Relaxed structures: P63/mmc MoSe2(0001) on R-3m GeSb2Te4(0001)

7 cells of MoSe2(0001) on 4 of GeSb2Te4(0001), with [1-540] along [1-210]; the film is strained by −2.7% and −2.7% in the plane and +1.7% along its normal. The learned potential PET-MAD placed the film on the substrate, for up to three pairs of terminations. DFT then relaxed up to 6 Å on each side of the interface, with the rest of the substrate held and the rest of the film rigid, and the same atoms of each slab alone.

The strained slab of P63/mmc MoSe2(0001) alone (28 Mo and 56 Se atoms), relaxed in r2SCAN+rVV10:
84
Lattice="8.5197 0 0 -4.2598 7.3783 0 0 0 38.4" pbc="T T F"
Se 1.499 0.64 7.512
Se 4.542 1.694 7.512
Se -0.935 2.748 7.512
Se 2.108 3.802 7.512
Se 5.15 4.856 7.512
Se -0.327 5.91 7.512
Se 2.716 6.964 7.512
Mo 3.324 0.289 9.199
Mo 6.366 1.343 9.199
Mo 0.889 2.397 9.199
Mo 3.932 3.451 9.199
Mo -1.545 4.505 9.199
Mo 1.498 5.559 9.199
Mo 4.541 6.613 9.199
Se 1.499 0.64 10.888
Se 4.542 1.694 10.888
Se -0.935 2.748 10.887
Se 2.108 3.802 10.887
Se 5.151 4.856 10.888
Se -0.326 5.91 10.888
Se 2.716 6.964 10.888
Se 3.323 0.288 14.17
Se 6.365 1.342 14.17
Se 0.888 2.396 14.17
Se 3.931 3.45 14.17
Se -1.546 4.504 14.17
Se 1.497 5.558 14.17
Se 4.54 6.612 14.17
Mo 1.496 0.639 15.858
Mo 4.539 1.693 15.858
Mo -0.938 2.747 15.858
Mo 2.105 3.801 15.858
Mo 5.148 4.855 15.858
Mo -0.329 5.909 15.858
Mo 2.713 6.963 15.858
Se 3.323 0.289 17.548
Se 6.366 1.343 17.548
Se 0.889 2.397 17.548
Se 3.932 3.451 17.548
Se -1.545 4.505 17.548
Se 1.498 5.559 17.548
Se 4.54 6.613 17.548
Se 1.495 0.645 20.852
Se 4.537 1.699 20.852
Se -0.94 2.753 20.852
Se 2.103 3.807 20.852
Se 5.146 4.861 20.852
Se -0.331 5.915 20.852
Se 2.712 6.969 20.852
Mo 3.321 0.294 22.54
Mo 6.364 1.348 22.54
Mo 0.887 2.402 22.54
Mo 3.929 3.456 22.54
Mo -1.548 4.51 22.54
Mo 1.495 5.564 22.54
Mo 4.538 6.618 22.54
Se 1.496 0.644 24.229
Se 4.539 1.698 24.229
Se -0.938 2.752 24.229
Se 2.105 3.806 24.229
Se 5.148 4.86 24.229
Se -0.329 5.914 24.229
Se 2.713 6.968 24.229
Se 3.325 0.295 27.524
Se 6.368 1.349 27.524
Se 0.891 2.403 27.524
Se 3.934 3.457 27.524
Se -1.543 4.511 27.524
Se 1.5 5.565 27.524
Se 4.543 6.619 27.524
Mo 1.5 0.647 29.203
Mo 4.542 1.701 29.203
Mo -0.935 2.755 29.203
Mo 2.108 3.809 29.203
Mo 5.151 4.863 29.203
Mo -0.326 5.917 29.203
Mo 2.717 6.971 29.203
Se 3.327 0.296 30.889
Se 6.37 1.35 30.889
Se 0.893 2.404 30.889
Se 3.936 3.458 30.889
Se -1.541 4.513 30.889
Se 1.502 5.566 30.889
Se 4.545 6.621 30.889
